Relaxed structures from a DFT study of the reaction Si-H* + Hf(NMe2)4 → Si-Hf(NMe2)3* + HNMe2 (ligand exchange on a hydrogen-ended surface) on 4H-SiC(0001), with one H on each top Si atom

They can include metastable forms and reference structures, such as a clean host or a free molecule. Learned potentials proposed many of the starting structures, and made any amorphous part.

A slab (C56H48HfN4Si48), relaxed in r2SCAN+rVV10 with the first 36 atoms held:
157
Lattice="10.6518 0 0 -5.3259 9.2248 0 0 0 30" pbc="T T F"
H 0 0 6
H 5.326 0 6
H 2.663 1.537 6
H 7.989 1.537 6
H 0 3.075 6
H 5.326 3.075 6
H -2.663 4.612 6
H 2.663 4.612 6
H 0 6.15 6
H 5.326 6.15 6
H -2.663 7.687 6
H 2.663 7.687 6
C 0 0 7.098
C 5.326 0 7.098
C 2.663 1.537 7.098
C 7.989 1.537 7.098
C 0 3.075 7.098
C 5.326 3.075 7.098
C -2.663 4.612 7.098
C 2.663 4.612 7.098
C 0 6.15 7.098
C 5.326 6.15 7.098
C -2.663 7.687 7.098
C 2.663 7.687 7.098
Si 3.551 0 7.729
Si 8.877 0 7.729
Si 0.888 1.537 7.729
Si 6.214 1.537 7.729
Si -1.775 3.075 7.729
Si 3.551 3.075 7.729
Si 0.888 4.612 7.729
Si 6.213 4.612 7.729
Si -1.775 6.15 7.729
Si 3.551 6.15 7.729
Si -4.438 7.687 7.729
Si 0.888 7.687 7.729
C 3.551 0 9.617
C 8.876 0 9.617
C 0.888 1.537 9.616
C 6.214 1.537 9.616
C -1.775 3.075 9.617
C 3.551 3.075 9.617
C 0.888 4.612 9.616
C 6.213 4.612 9.617
C -1.775 6.15 9.617
C 3.551 6.15 9.617
C -4.438 7.687 9.616
C 0.888 7.687 9.617
Si 0 0 10.245
Si 5.326 0 10.245
Si 2.663 1.538 10.246
Si 7.989 1.538 10.246
Si 0 3.075 10.245
Si 5.326 3.075 10.246
Si -2.663 4.613 10.246
Si 2.663 4.613 10.246
Si 0 6.15 10.245
Si 5.326 6.15 10.246
Si -2.663 7.687 10.245
Si 2.663 7.687 10.246
C 0 0 12.129
C 5.326 0 12.129
C 2.663 1.538 12.129
C 7.989 1.538 12.129
C 0 3.074 12.128
C 5.326 3.074 12.129
C -2.664 4.613 12.13
C 2.663 4.613 12.129
C 0.001 6.149 12.129
C 5.326 6.15 12.129
C -2.663 7.687 12.129
C 2.663 7.687 12.13
Si 1.775 0 12.762
Si 7.102 0 12.763
Si -0.888 1.537 12.764
Si 4.438 1.537 12.765
Si 1.775 3.076 12.762
Si 7.101 3.075 12.764
Si -0.888 4.612 12.762
Si 4.439 4.612 12.763
Si 1.775 6.15 12.766
Si -3.551 6.15 12.766
Si -0.887 7.687 12.761
Si 4.439 7.687 12.763
C 1.774 0.001 14.653
C 7.103 0 14.654
C -0.888 1.537 14.659
C 4.438 1.537 14.661
C 1.775 3.077 14.653
C 7.1 3.074 14.655
C -0.888 4.611 14.653
C 4.439 4.611 14.652
C 1.775 6.15 14.661
C -3.55 6.151 14.661
C -0.887 7.687 14.65
C 4.439 7.687 14.654
Si 2.66 1.539 15.269
Si 7.988 1.538 15.273
Si 0.001 3.076 15.271
Si 5.326 3.077 15.277
Si -2.663 4.61 15.271
Si 2.666 4.611 15.274
Si -0.004 6.15 15.271
Si 5.323 6.148 15.276
Si -2.661 7.691 15.27
Si 2.666 7.689 15.272
Si -5.325 9.223 15.272
Si 0.002 9.221 15.27
H 2.642 1.546 16.758
H 7.984 1.538 16.765
H 0.004 3.08 16.764
H 5.328 3.087 16.768
H 2.68 4.599 16.763
H 7.994 4.6 16.762
H -0.024 6.149 16.76
H 5.306 6.139 16.764
H -2.649 7.71 16.759
H 2.676 7.699 16.763
H -5.322 9.22 16.764
H 0.012 9.205 16.76
H 4.019 1.064 18.44
H -3.288 6.184 18.388
H 1.576 6.606 18.475
H 1.526 4.881 18.85
H 5.521 1.779 19.033
H 5.926 7 19.012
H 7.843 3.816 19.209
C 4.506 1.499 19.323
H 1.831 2.021 19.25
C 1.697 5.869 19.283
C 6.736 6.317 19.28
H 3.246 8.047 19.665
N 3.779 2.644 19.82
N 6.21 5.061 19.754
N 3.007 5.954 19.883
H 0.896 6.064 20.015
H -3.288 6.81 20.041
H 4.574 0.7 20.079
C 2.404 2.314 20.143
C 7.263 4.123 20.093
Hf 4.359 4.508 20.378
C 3.248 7.269 20.444
H 6.846 3.212 20.541
H 1.887 3.174 20.59
H 7.968 4.548 20.824
H 2.338 1.485 20.865
H 4.224 7.313 20.941
H 2.488 7.545 21.191
N 4.562 4.488 22.415
H 5.908 6.102 22.432
H 3.299 2.85 22.782
C 5.373 5.451 23.129
C 3.898 3.584 23.326
H 6.127 4.956 23.761
H 4.769 6.091 23.792
H 4.62 3.026 23.943
H 3.228 4.116 24.02

A slab (C56H48HfN4Si48), relaxed in r2SCAN+rVV10 with the first 36 atoms held:
157
Lattice="10.6518 0 0 -5.3259 9.2248 0 0 0 30" pbc="T T F"
H 0 0 6
H 5.326 0 6
H 2.663 1.537 6
H 7.989 1.537 6
H 0 3.075 6
H 5.326 3.075 6
H -2.663 4.612 6
H 2.663 4.612 6
H 0 6.15 6
H 5.326 6.15 6
H -2.663 7.687 6
H 2.663 7.687 6
C 0 0 7.098
C 5.326 0 7.098
C 2.663 1.537 7.098
C 7.989 1.537 7.098
C 0 3.075 7.098
C 5.326 3.075 7.098
C -2.663 4.612 7.098
C 2.663 4.612 7.098
C 0 6.15 7.098
C 5.326 6.15 7.098
C -2.663 7.687 7.098
C 2.663 7.687 7.098
Si 3.551 0 7.729
Si 8.876 0 7.729
Si 0.888 1.537 7.729
Si 6.214 1.537 7.729
Si -1.775 3.075 7.729
Si 3.551 3.075 7.729
Si 0.888 4.612 7.729
Si 6.214 4.612 7.729
Si -1.775 6.15 7.729
Si 3.551 6.15 7.729
Si -4.438 7.687 7.729
Si 0.888 7.687 7.729
C 3.551 0 9.617
C 8.876 0 9.617
C 0.888 1.538 9.617
C 6.214 1.537 9.617
C -1.775 3.075 9.618
C 3.551 3.075 9.617
C 0.888 4.612 9.616
C 6.214 4.612 9.617
C -1.775 6.15 9.617
C 3.551 6.15 9.617
C -4.438 7.687 9.617
C 0.888 7.687 9.617
Si 0 0 10.245
Si 5.326 0 10.246
Si 2.663 1.537 10.246
Si 7.989 1.537 10.247
Si 0 3.075 10.246
Si 5.326 3.075 10.245
Si -2.663 4.612 10.246
Si 2.663 4.612 10.246
Si 0 6.149 10.245
Si 5.326 6.149 10.246
Si -2.663 7.687 10.246
Si 2.663 7.687 10.246
C 0 0 12.128
C 5.327 0 12.13
C 2.663 1.537 12.13
C 7.989 1.537 12.13
C 0 3.075 12.13
C 5.326 3.074 12.128
C -2.663 4.612 12.13
C 2.663 4.612 12.129
C 0 6.149 12.128
C 5.326 6.149 12.129
C -2.663 7.687 12.13
C 2.663 7.687 12.129
Si 1.775 0 12.763
Si -0.888 1.537 12.763
Si 4.439 1.537 12.763
Si 1.776 3.075 12.766
Si 7.101 3.075 12.764
Si -0.888 4.612 12.763
Si 4.438 4.612 12.762
Si -3.551 6.15 12.766
Si 1.775 6.15 12.763
Si -0.887 7.687 12.763
Si 4.439 7.687 12.762
Si 1.776 9.224 12.766
C 1.774 -0.001 14.654
C -0.888 1.536 14.655
C 4.439 1.537 14.655
C 1.775 3.075 14.661
C 7.1 3.075 14.657
C -0.888 4.613 14.656
C 4.437 4.611 14.651
C -3.552 6.15 14.661
C 1.775 6.15 14.652
C -0.887 7.687 14.654
C 4.44 7.687 14.651
C 1.776 9.224 14.661
Si 5.325 0 15.273
Si 2.664 1.535 15.272
Si 7.989 1.538 15.273
Si -0.002 3.074 15.271
Si 5.324 3.076 15.272
Si -2.663 4.612 15.273
Si 2.664 4.616 15.275
Si 0.002 6.15 15.27
Si 5.321 6.148 15.275
Si -2.661 7.689 15.271
Si 2.667 7.684 15.274
Si 5.325 9.222 15.272
H 5.312 0.003 16.763
H 2.668 1.519 16.761
H 7.994 1.546 16.764
H -0.015 3.074 16.762
H 5.321 3.078 16.765
H -2.657 4.607 16.765
H 2.67 4.639 16.764
H 0.004 6.149 16.763
H 5.295 6.138 16.762
H -2.65 7.701 16.761
H 2.688 7.667 16.762
H 5.323 9.222 16.764
H 1.698 3.118 18.35
H 6.967 6.278 18.375
H 1.88 9.192 18.447
H 1.109 7.638 18.772
H 3.359 3.114 18.949
H 5.973 7.628 18.933
H 6.361 3.947 19.148
C 2.321 3.296 19.238
H 0.136 4.924 19.153
C 6.418 6.677 19.239
C 1.678 8.449 19.233
H 9.355 0.513 19.62
N 2.157 4.64 19.74
N 5.402 5.76 19.694
N 2.901 7.955 19.82
H 2.035 2.542 19.989
C 5.955 4.463 20.032
H -3.486 6.882 20.023
H 1.031 8.941 19.978
C 0.772 4.937 20.052
Hf 3.49 6.063 20.307
C 3.686 9.031 20.392
H 5.188 3.811 20.467
H 0.675 5.934 20.502
H 0.348 4.215 20.768
H 6.767 4.544 20.772
H 4.581 8.643 20.893
H 8.444 0.381 21.14
N 3.649 5.942 22.342
H 5.563 6.809 22.38
H 1.798 5.011 22.69
C 4.79 6.457 23.069
C 2.649 5.415 23.243
H 5.246 5.683 23.705
H 4.519 7.297 23.727
H 3.053 4.602 23.865
H 2.265 6.185 23.931

A slab (C54H41HfN3Si48), relaxed in r2SCAN+rVV10 with the first 36 atoms held:
147
Lattice="10.6518 0 0 -5.3259 9.2248 0 0 0 30" pbc="T T F"
H 0 0 6
H 5.326 0 6
H 2.663 1.537 6
H 7.989 1.537 6
H 0 3.075 6
H 5.326 3.075 6
H -2.663 4.612 6
H 2.663 4.612 6
H 0 6.15 6
H 5.326 6.15 6
H -2.663 7.687 6
H 2.663 7.687 6
C 0 0 7.098
C 5.326 0 7.098
C 2.663 1.537 7.098
C 7.989 1.537 7.098
C 0 3.075 7.098
C 5.326 3.075 7.098
C -2.663 4.612 7.098
C 2.663 4.612 7.098
C 0 6.15 7.098
C 5.326 6.15 7.098
C -2.663 7.687 7.098
C 2.663 7.687 7.098
Si 3.551 0 7.729
Si 8.877 0 7.729
Si 0.888 1.537 7.729
Si 6.214 1.537 7.729
Si -1.775 3.075 7.729
Si 3.551 3.075 7.729
Si 0.888 4.612 7.729
Si 6.213 4.612 7.729
Si -1.775 6.15 7.729
Si 3.551 6.15 7.729
Si -4.438 7.687 7.729
Si 0.888 7.687 7.729
C 3.55 -0.001 9.616
C 8.877 0 9.616
C 0.887 1.537 9.617
C 6.213 1.539 9.616
C -1.775 3.076 9.617
C 3.551 3.075 9.616
C 0.889 4.612 9.617
C 6.213 4.613 9.617
C 3.552 6.15 9.617
C -1.775 6.15 9.616
C -4.439 7.686 9.617
C 0.889 7.687 9.616
Si 5.326 0 10.242
Si 2.663 1.538 10.243
Si 7.99 1.537 10.243
Si 0 3.075 10.244
Si 5.326 3.077 10.247
Si -2.664 4.614 10.247
Si 2.665 4.613 10.247
Si 0 6.149 10.243
Si -2.664 7.686 10.247
Si 2.665 7.687 10.247
Si 5.325 9.223 10.247
Si 5.326 6.15 10.25
C 5.326 0 12.124
C 2.663 1.54 12.126
C 7.991 1.537 12.126
C 0 3.075 12.129
C 5.326 3.078 12.131
C -2.665 4.615 12.131
C 2.667 4.613 12.131
C -0.001 6.149 12.126
C 5.326 6.15 12.133
C -2.665 7.686 12.13
C 2.666 7.686 12.131
C 5.325 9.221 12.131
Si 1.775 0.001 12.756
Si 7.102 0 12.756
Si -0.886 1.536 12.76
Si 4.438 1.538 12.756
Si 1.777 3.077 12.761
Si 7.102 3.075 12.756
Si -0.89 4.613 12.761
Si 4.444 4.62 12.782
Si 1.775 6.149 12.756
Si 7.092 6.15 12.781
Si -0.888 7.687 12.756
Si 4.443 7.679 12.781
C 1.775 0.002 14.644
C 7.099 0.004 14.648
C 4.437 1.534 14.648
C 7.103 3.074 14.645
C 1.774 6.149 14.645
C -0.883 7.688 14.648
C -0.887 1.538 14.657
C 1.775 3.075 14.658
C -0.887 4.612 14.657
C 4.443 4.617 14.675
C 7.096 6.152 14.674
C 4.44 7.682 14.675
Si 5.326 0 15.26
Si 2.663 1.535 15.26
Si 7.987 1.539 15.26
Si 0 3.075 15.268
Si 5.327 3.073 15.256
Si 2.668 4.616 15.258
Si 7.984 4.615 15.257
Si 0.002 6.151 15.26
Si -2.661 7.689 15.255
Si 2.662 7.688 15.256
Si 5.328 9.219 15.257
Si 5.327 6.151 15.455
H 5.368 3.04 16.739
H -2.654 7.74 16.738
H 2.613 7.67 16.74
H 0.041 0.01 16.753
H 5.326 0 16.757
H 2.663 1.53 16.755
H 7.984 1.542 16.755
H -0.002 3.074 16.763
H 2.635 4.642 16.755
H 7.977 4.574 16.753
H 0.006 6.153 16.755
Hf 5.341 6.159 18.372
H 3.45 3.816 18.511
H -2.336 5.704 18.481
H 4.279 8.962 18.518
H 4.514 2.424 18.589
H -1.668 7.323 18.586
H 2.538 8.749 18.576
H 6.867 2.703 18.981
N 5.448 4.261 19.048
H 1.583 6.581 18.97
N 3.644 7.014 19.048
H -3.093 9.208 19.027
C 4.287 3.387 19.066
C -2.382 6.631 19.056
N -3.722 7.196 19.061
C 3.479 8.458 19.064
C 6.593 3.565 19.606
C 2.462 6.379 19.599
C -3.689 8.523 19.647
H 7.461 4.219 19.682
H 2.585 5.301 19.676
H -4.689 8.941 19.751
H 3.957 3.182 20.095
H -2.03 6.429 20.077
H 3.458 8.847 20.092
H 6.369 3.188 20.614
H 2.244 6.764 20.606
H -3.233 8.497 20.646

A slab (C54H41HfN3Si48), relaxed in r2SCAN+rVV10 with the first 36 atoms held:
147
Lattice="10.6518 0 0 -5.3259 9.2248 0 0 0 30" pbc="T T F"
H 0 0 6
H 5.326 0 6
H 2.663 1.537 6
H 7.989 1.537 6
H 0 3.075 6
H 5.326 3.075 6
H -2.663 4.612 6
H 2.663 4.612 6
H 0 6.15 6
H 5.326 6.15 6
H -2.663 7.687 6
H 2.663 7.687 6
C 0 0 7.098
C 5.326 0 7.098
C 2.663 1.537 7.098
C 7.989 1.537 7.098
C 0 3.075 7.098
C 5.326 3.075 7.098
C -2.663 4.612 7.098
C 2.663 4.612 7.098
C 0 6.15 7.098
C 5.326 6.15 7.098
C -2.663 7.687 7.098
C 2.663 7.687 7.098
Si 3.551 0 7.729
Si 8.877 0 7.729
Si 0.888 1.537 7.729
Si 6.214 1.537 7.729
Si -1.775 3.075 7.729
Si 3.551 3.075 7.729
Si 0.888 4.612 7.729
Si 6.213 4.612 7.729
Si -1.775 6.15 7.729
Si 3.551 6.15 7.729
Si -4.438 7.687 7.729
Si 0.888 7.687 7.729
C 3.55 -0.001 9.616
C 8.877 0 9.616
C 0.887 1.537 9.617
C 6.213 1.538 9.616
C -1.775 3.076 9.617
C 3.551 3.075 9.616
C 0.889 4.612 9.617
C 6.213 4.613 9.617
C -1.776 6.15 9.616
C 3.552 6.15 9.617
C 0.889 7.687 9.616
C 6.213 7.686 9.617
Si 5.326 0 10.242
Si 2.663 1.538 10.243
Si 7.99 1.537 10.243
Si 0 3.075 10.245
Si 5.326 3.077 10.247
Si -2.664 4.614 10.247
Si 2.665 4.613 10.247
Si 0 6.149 10.243
Si -2.665 7.686 10.247
Si 2.665 7.686 10.247
Si 5.325 9.223 10.247
Si 5.326 6.15 10.251
C 5.326 0 12.124
C 2.663 1.539 12.125
C 7.991 1.536 12.126
C 0 3.075 12.129
C 5.326 3.078 12.131
C -2.665 4.615 12.131
C 2.666 4.613 12.131
C -0.001 6.149 12.126
C 5.326 6.15 12.133
C -2.665 7.685 12.131
C 2.666 7.686 12.131
C 5.325 9.221 12.131
Si 1.775 0.001 12.756
Si 7.102 0 12.757
Si -0.887 1.535 12.761
Si 4.438 1.538 12.756
Si 1.777 3.077 12.761
Si 7.102 3.075 12.756
Si -0.89 4.613 12.761
Si 4.443 4.62 12.781
Si 1.775 6.149 12.756
Si 7.092 6.15 12.782
Si -0.888 7.687 12.757
Si 4.442 7.679 12.781
C 1.775 0.002 14.644
C 7.099 0.003 14.649
C 4.436 1.533 14.648
C 7.103 3.074 14.645
C 1.774 6.148 14.645
C -0.883 7.688 14.648
C -0.887 1.538 14.657
C 1.775 3.075 14.657
C -0.888 4.612 14.657
C 4.442 4.617 14.675
C 7.095 6.151 14.675
C 4.44 7.682 14.674
Si 5.326 0 15.26
Si 2.663 1.535 15.26
Si 7.987 1.538 15.26
Si 0 3.075 15.268
Si 5.327 3.073 15.255
Si 2.668 4.616 15.258
Si 7.983 4.614 15.258
Si 0.002 6.151 15.26
Si -2.662 7.689 15.255
Si 2.661 7.687 15.256
Si 5.328 9.219 15.257
Si 5.325 6.15 15.456
H 5.367 3.039 16.738
H -2.652 7.741 16.738
H 2.614 7.667 16.739
H 0.041 0.009 16.753
H 5.325 0 16.757
H 2.663 1.531 16.755
H 7.985 1.54 16.755
H -0.002 3.074 16.763
H 2.635 4.641 16.754
H 7.977 4.574 16.754
H 0.006 6.153 16.756
Hf 5.331 6.149 18.372
H 3.441 3.832 18.526
H -2.355 5.692 18.504
H 4.23 8.941 18.477
H 4.492 2.428 18.57
H -1.681 7.31 18.578
H 2.495 8.709 18.596
H 6.848 2.674 18.952
N 5.451 4.249 19.042
H 1.584 6.517 19.034
N -3.736 7.2 19.047
H -3.09 9.204 18.974
C 4.281 3.387 19.063
C -2.399 6.631 19.059
N 3.637 6.996 19.065
C 3.454 8.438 19.058
C 6.593 3.537 19.584
C -3.703 8.541 19.601
H 7.47 4.178 19.654
C 2.475 6.359 19.658
H -4.701 8.969 19.674
H 2.623 5.288 19.777
H 3.962 3.171 20.093
H -2.051 6.447 20.086
H 3.462 8.847 20.079
H 6.375 3.156 20.592
H -3.265 8.539 20.609
H 2.264 6.779 20.651

A slab (C54H41HfN3Si48), relaxed in r2SCAN+rVV10 with the first 36 atoms held:
147
Lattice="10.6518 0 0 -5.3259 9.2248 0 0 0 30" pbc="T T F"
H 0 0 6
H 5.326 0 6
H 2.663 1.537 6
H 7.989 1.537 6
H 0 3.075 6
H 5.326 3.075 6
H -2.663 4.612 6
H 2.663 4.612 6
H 0 6.15 6
H 5.326 6.15 6
H -2.663 7.687 6
H 2.663 7.687 6
C 0 0 7.098
C 5.326 0 7.098
C 2.663 1.537 7.098
C 7.989 1.537 7.098
C 0 3.075 7.098
C 5.326 3.075 7.098
C -2.663 4.612 7.098
C 2.663 4.612 7.098
C 0 6.15 7.098
C 5.326 6.15 7.098
C -2.663 7.687 7.098
C 2.663 7.687 7.098
Si 3.551 0 7.729
Si 8.877 0 7.729
Si 0.888 1.537 7.729
Si 6.214 1.537 7.729
Si -1.775 3.075 7.729
Si 3.551 3.075 7.729
Si 0.888 4.612 7.729
Si 6.213 4.612 7.729
Si -1.775 6.15 7.729
Si 3.551 6.15 7.729
Si -4.438 7.687 7.729
Si 0.888 7.687 7.729
C 8.877 0 9.617
C 0.888 1.537 9.616
C 6.213 1.538 9.617
C -1.776 3.075 9.616
C 3.551 3.075 9.617
C 0.888 4.613 9.616
C 6.213 4.613 9.616
C -1.775 6.15 9.617
C 3.551 6.15 9.616
C -4.438 7.687 9.616
C 0.889 7.688 9.617
C -1.775 9.224 9.617
Si 5.326 0 10.244
Si 2.663 1.536 10.244
Si 7.988 1.538 10.244
Si 0 3.075 10.241
Si 5.326 3.076 10.247
Si 2.664 4.614 10.247
Si 7.987 4.613 10.247
Si 5.326 6.15 10.247
Si 0.001 6.15 10.244
Si -2.664 7.686 10.247
Si 2.665 7.687 10.247
Si -5.325 9.223 10.247
C 5.326 0 12.128
C 2.664 1.536 12.128
C 7.987 1.538 12.127
C 0 3.075 12.122
C 5.326 3.077 12.132
C 2.665 4.614 12.131
C 7.987 4.613 12.131
C 5.326 6.15 12.127
C 0.001 6.151 12.128
C -2.665 7.686 12.132
C 2.666 7.686 12.131
C -5.325 9.223 12.131
Si -0.888 1.538 12.755
Si 4.439 1.539 12.76
Si 1.775 3.074 12.755
Si 7.1 3.076 12.763
Si -0.887 4.613 12.755
Si 4.443 4.621 12.776
Si 7.091 6.149 12.776
Si 1.777 6.15 12.763
Si -0.889 7.687 12.761
Si 4.444 7.679 12.776
Si -3.551 9.223 12.763
Si 1.776 9.224 12.76
C -0.892 1.543 14.644
C 1.772 3.068 14.645
C -0.881 4.613 14.645
C 7.101 0.002 14.654
C 4.437 1.535 14.656
C 7.099 3.078 14.661
C 4.441 4.62 14.663
C 7.094 6.148 14.664
C 1.779 6.15 14.661
C -0.886 7.687 14.656
C 4.444 7.681 14.663
C -3.552 9.221 14.661
Si 5.327 0 15.267
Si 10.641 0 15.256
Si 2.661 1.536 15.263
Si 7.989 1.54 15.262
Si 0 3.075 15.258
Si 5.316 3.083 15.258
Si -2.657 4.622 15.257
Si 2.668 4.603 15.256
Si 0.002 6.148 15.264
Si -2.666 7.675 15.259
Si 2.675 7.691 15.257
Si 5.326 6.15 15.446
H 10.614 0.029 16.739
H -2.619 4.632 16.74
H 2.657 4.564 16.739
H 5.333 0 16.763
H 2.664 1.546 16.758
H 7.996 1.532 16.757
H 0 3.075 16.755
H 5.294 3.075 16.755
H -0.008 6.145 16.759
H -2.649 7.661 16.756
H 2.679 7.714 16.754
Hf 5.313 6.148 18.368
H 6.412 3.334 18.5
H 2.324 6.603 18.499
H -3.435 8.496 18.524
H 0.825 0.663 18.595
H 8.147 3.572 18.601
H 1.66 4.983 18.602
H 9.134 0.396 18.927
H 3.081 3.1 18.959
N 3.72 5.107 19.043
H -1.588 5.745 19.008
N 5.211 8.051 19.034
C 7.191 3.847 19.067
N 7.006 5.289 19.051
C 2.38 5.671 19.065
C -4.278 8.923 19.071
C 3.69 3.764 19.591
C -2.478 5.933 19.626
H 3.181 8.113 19.614
C 4.057 8.757 19.561
H 4.689 3.338 19.665
H -2.614 7.01 19.709
H 7.193 3.456 20.094
H 2.045 5.865 20.094
H -3.959 9.125 20.104
H 3.249 3.76 20.597
H -2.272 5.544 20.632
H 4.257 9.134 20.573

A slab (C54H41HfN3Si48), relaxed in r2SCAN+rVV10 with the first 36 atoms held:
147
Lattice="10.6518 0 0 -5.3259 9.2248 0 0 0 30" pbc="T T F"
H 0 0 6
H 5.326 0 6
H 2.663 1.537 6
H 7.989 1.537 6
H 0 3.075 6
H 5.326 3.075 6
H -2.663 4.612 6
H 2.663 4.612 6
H 0 6.15 6
H 5.326 6.15 6
H -2.663 7.687 6
H 2.663 7.687 6
C 0 0 7.098
C 5.326 0 7.098
C 2.663 1.537 7.098
C 7.989 1.537 7.098
C 0 3.075 7.098
C 5.326 3.075 7.098
C -2.663 4.612 7.098
C 2.663 4.612 7.098
C 0 6.15 7.098
C 5.326 6.15 7.098
C -2.663 7.687 7.098
C 2.663 7.687 7.098
Si 3.551 0 7.729
Si 8.876 0 7.729
Si 0.888 1.537 7.729
Si 6.214 1.537 7.729
Si -1.775 3.075 7.729
Si 3.551 3.075 7.729
Si 0.888 4.612 7.729
Si 6.214 4.612 7.729
Si -1.775 6.15 7.729
Si 3.551 6.15 7.729
Si -4.438 7.687 7.729
Si 0.888 7.687 7.729
C 8.877 0 9.616
C 0.888 1.536 9.617
C 6.213 1.538 9.617
C -1.776 3.075 9.617
C 3.551 3.075 9.616
C 0.889 4.612 9.617
C 6.213 4.613 9.617
C -1.775 6.15 9.616
C 3.552 6.15 9.617
C -4.438 7.686 9.617
C 0.889 7.688 9.617
C -1.775 9.223 9.617
Si 5.326 0 10.245
Si 2.664 1.537 10.243
Si 7.989 1.537 10.244
Si 0 3.075 10.242
Si 5.325 3.077 10.247
Si -2.664 4.613 10.247
Si 2.665 4.613 10.247
Si 0 6.15 10.243
Si -2.664 7.685 10.247
Si 2.665 7.687 10.247
Si 5.326 9.222 10.247
Si 5.326 6.15 10.251
C 5.326 0 12.13
C 2.665 1.538 12.126
C 7.989 1.535 12.126
C 0 3.075 12.124
C 5.325 3.078 12.131
C 2.665 4.613 12.131
C 7.987 4.614 12.131
C 5.326 6.149 12.134
C -0.002 6.151 12.126
C -2.665 7.684 12.131
C 2.667 7.686 12.132
C 5.326 9.222 12.131
Si 1.776 0 12.756
Si -0.888 1.537 12.757
Si 4.439 1.539 12.761
Si 1.776 3.075 12.756
Si 7.101 3.074 12.756
Si -0.888 4.612 12.757
Si 4.442 4.62 12.781
Si 7.092 6.149 12.782
Si 1.775 6.151 12.756
Si -0.89 7.687 12.761
Si 4.444 7.679 12.782
Si 1.777 9.223 12.761
C 1.777 0 14.645
C -0.89 1.541 14.648
C 1.773 3.07 14.647
C 7.101 3.073 14.645
C -0.882 4.612 14.648
C 1.774 6.151 14.645
C 7.101 0 14.658
C 4.439 1.537 14.658
C 4.439 4.617 14.674
C 7.096 6.148 14.675
C -0.887 7.688 14.658
C 4.443 7.683 14.675
Si 0.001 0.002 15.256
Si 5.326 0 15.268
Si 2.661 1.536 15.26
Si 7.989 1.54 15.26
Si 0 3.075 15.26
Si 5.327 3.081 15.258
Si -2.661 4.611 15.256
Si 2.661 4.611 15.255
Si 0.002 6.149 15.26
Si -2.668 7.685 15.258
Si 2.668 7.683 15.258
Si 5.326 6.149 15.455
H 0.041 0.037 16.739
H 2.611 4.628 16.738
H 7.999 4.559 16.739
H 5.326 0.001 16.764
H 2.656 1.534 16.755
H 7.988 1.544 16.755
H 0.001 3.075 16.757
H 5.365 3.067 16.754
H 0.006 6.146 16.755
H -2.675 7.725 16.754
H 2.637 7.657 16.755
Hf 5.328 6.147 18.368
H 4.232 3.318 18.52
H -2.322 6.602 18.502
H 3.433 8.524 18.506
H 9.842 0.677 18.596
H 2.495 3.562 18.577
H -1.671 4.974 18.58
H 1.536 0.367 18.944
H 7.533 3.094 18.949
H 1.576 5.746 18.922
N 6.926 5.112 19.038
N 3.63 5.282 19.031
N 5.427 8.049 19.034
C 3.441 3.841 19.061
C -2.382 5.663 19.056
C 4.276 8.937 19.063
C 6.944 3.768 19.588
C 2.449 5.939 19.562
H 2.587 7.017 19.633
H -3.206 8.074 19.649
C -4.067 8.736 19.577
H 5.94 3.358 19.68
H 3.414 3.464 20.093
H -2.038 5.842 20.085
H 3.952 9.136 20.095
H 7.4 3.761 20.588
H 2.213 5.566 20.568
H -4.277 9.121 20.584
